Relaxed surfaces of Ag2HgSnTe3S (Cm)

Miller indices refer to the conventional cell with roughly a = 8.9 Å, b = 9.1 Å, c = 7.7 Å, beta = 124.5°. A slab's termination, or an adsorbate's site, needn't be the most stable one. Unless it was free, the lattice is the bulk crystal's, which may come from another functional.

A (110) slab (12 Ag, 6 Hg, 6 S, 6 Sn and 18 Te atoms), relaxed in r2SCAN+rVV10 with the first 22 atoms held:
48
Lattice="6.2507 0 0 0.1822 13.9961 0 0 0 31.202" pbc="T T F"
Ag 1.916 6.33 11.983
Ag 5.132 13.328 11.983
Te 6.115 4.611 12.801
Te 3.081 11.609 12.801
Hg 1.379 2.33 13.401
Hg 4.595 9.328 13.401
Te 6.209 0.073 14.308
Te 3.175 7.071 14.308
Ag 4.573 4.773 15.131
Ag 1.539 11.771 15.131
S 3.022 2.872 15.545
S 6.238 9.87 15.545
Sn 4.427 0.998 16.221
Sn 1.393 7.997 16.221
Te 6.299 5.715 17.047
Te 3.265 12.713 17.047
Ag 1.773 3.559 17.584
Ag 4.99 10.557 17.584
Te 5.973 1.839 18.401
Te 2.938 8.837 18.401
Hg 4.453 6.556 19.001
Hg 1.419 13.554 19.001
Te 3.51 0.686 7.299
Te 5.617 2.623 8.215
Te 3.001 10.002 8.417
Hg 4.38 12.405 8.551
Hg 1.31 4.521 9.07
Ag 1.433 0.964 9.164
Ag 4.254 8.093 9.861
S 3.417 5.735 10.032
S 0.302 12.8 9.986
Sn 4.6 3.661 10.64
Sn 1.532 10.8 10.625
Te 3.07 1.469 11.399
Te 0.183 8.503 11.404
Te 6.331 11.255 19.921
Te 2.932 4.381 20.016
S 3.238 0.238 20.726
Ag 4.632 2.407 20.932
S 0.104 7.141 20.859
Ag 1.761 9.145 20.979
Sn 4.58 12.371 21.793
Sn 0.894 5.018 21.908
Ag 4.756 8.579 21.895
Ag 1.467 0.605 22.254
Te 3.159 10.335 23.034
Te 6.05 2.48 23.238
Te 5.934 13.591 23.905

A (110) slab (16 Ag, 8 Hg, 8 S, 8 Sn and 24 Te atoms), relaxed in r2SCAN+rVV10 with the first 22 atoms held:
64
Lattice="7.6275 0 0 -2.6545 11.4697 0 0 0 36.8026" pbc="T T F"
S 3.92 1.82 14.944
S -1.221 7.555 14.944
Sn 1.642 1.276 15.621
Sn 4.128 7.011 15.621
Te 0.083 3.417 16.447
Te 2.57 9.152 16.447
Ag 5.046 2.692 16.984
Ag -0.095 8.427 16.984
Te 4.284 5.259 17.801
Te -0.857 10.993 17.801
Hg 1.59 4.776 18.401
Hg 4.076 10.511 18.401
Te 5.224 1.242 19.308
Te 0.083 6.977 19.308
Ag 2.559 0.874 20.131
Ag 5.046 6.609 20.131
S 1.433 3.053 20.545
S 3.92 8.788 20.545
Sn 6.783 2.509 21.222
Sn 1.642 8.244 21.222
Te 5.224 4.651 22.048
Te 0.083 10.385 22.048
Te 0.256 10.685 7.616
Te 5.259 4.878 7.877
Hg 5.96 2.468 8.642
Ag -1.876 10.101 9.099
S 1.222 6.423 9.209
Ag 2.89 4.62 9.332
S 6.416 0.301 9.516
Sn 1.3 11.334 9.981
Sn -0.936 5.908 10.093
Te 2.666 2.261 10.727
Te 5.052 8.066 10.74
Ag 2.398 7.217 11.236
Ag 0.023 1.603 11.341
Te -0.915 4.078 12.208
Te 1.527 9.713 12.235
Hg 4 3.504 12.858
Hg -1.174 9.263 12.881
Te 2.61 5.827 13.624
Te 0.076 0.094 13.664
Ag 0.007 5.395 14.542
Ag 2.415 11.101 14.509
Ag 2.531 3.952 22.603
Ag 5.048 9.644 22.606
Te 6.948 0.746 23.395
Te 1.842 6.532 23.427
Hg 4.216 0.409 23.928
Hg -0.842 5.987 23.973
Te 5.234 8.136 24.89
Te 2.758 2.561 24.99
Ag 0.153 1.824 25.891
Ag 2.61 7.713 25.915
S 1.414 9.948 25.929
S -0.927 4.127 25.985
Sn 4.388 4.034 26.783
Sn -0.738 9.178 26.87
Ag 4.934 0.151 27.433
Ag 0.284 5.685 27.415
Te -2.501 11.254 27.778
Te 2.921 6.001 27.994
Hg 2.258 1.269 28.428
Te 4.631 2.292 29.046
Te -0.408 7.741 29.087

A (11-1) slab (16 Ag, 8 Hg, 8 S, 8 Sn and 24 Te atoms), relaxed in r2SCAN+rVV10 with the first 22 atoms held:
64
Lattice="7.6601 0 0 2.6432 11.4505 0 0 0 36.7445" pbc="T T F"
Te 5.189 2.474 15.134
Te 2.68 8.199 15.134
Sn 6.384 4.943 15.548
Sn 3.875 10.669 15.548
Te 1.401 4.429 16.191
Te 6.553 10.154 16.191
Ag 5.084 0.902 17.465
Ag 2.576 6.627 17.465
Te 0.037 0.163 17.867
Te 5.189 5.888 17.867
Hg 1.19 2.683 18.372
Hg 6.341 8.408 18.372
S 3.716 1.996 19.231
S 8.867 7.721 19.231
Ag 5.084 3.959 19.911
Ag 2.576 9.684 19.911
Te 7.697 3.728 20.721
Te 5.189 9.454 20.721
Sn 3.74 0.473 21.134
Sn 8.892 6.198 21.134
Te 3.91 5.684 21.777
Te 9.061 11.409 21.777
S 9.234 10.627 8.127
S 4.125 5.252 8.154
Hg 4.517 0.245 8.631
Te 8.094 6.837 9.002
Ag 7.276 1.191 9.327
Te 2.406 1.65 9.302
Ag 5.438 6.962 9.34
Sn 3.948 3.943 10.049
Sn 9.169 9.056 10.099
Te 4.205 8.926 10.768
Te 6.541 3.204 10.894
Ag 7.699 5.783 11.499
Ag 2.541 0.01 11.56
Te 7.721 10.337 12.141
Te 2.556 4.755 12.297
Hg 6.432 1.234 12.921
Hg 3.993 7.095 12.899
S 1.283 0.743 13.64
S 6.458 6.447 13.616
Ag 2.605 2.779 14.255
Ag 7.744 8.505 14.257
Ag 7.548 2.176 23.068
Ag 5.052 7.907 23.075
Te 2.504 1.398 23.44
Te 7.675 7.117 23.467
Hg 3.725 3.874 23.914
Hg 8.805 9.626 23.914
S 6.167 3.22 24.857
S 3.742 8.99 24.915
Ag 7.247 5.336 25.602
Ag 4.92 11.066 25.632
Te 2.397 5.119 26.097
Te 7.652 10.787 26.178
Sn 3.904 7.366 26.725
Sn 6.213 1.783 26.856
Te 1.34 1.587 27.385
Te 6.295 6.613 27.797
Ag 8.033 8.665 27.786
Ag 3.588 3.637 27.919
Hg 3.403 10.65 28.375
Te 2.694 8.224 29.148
Te 5.319 2.319 29.35
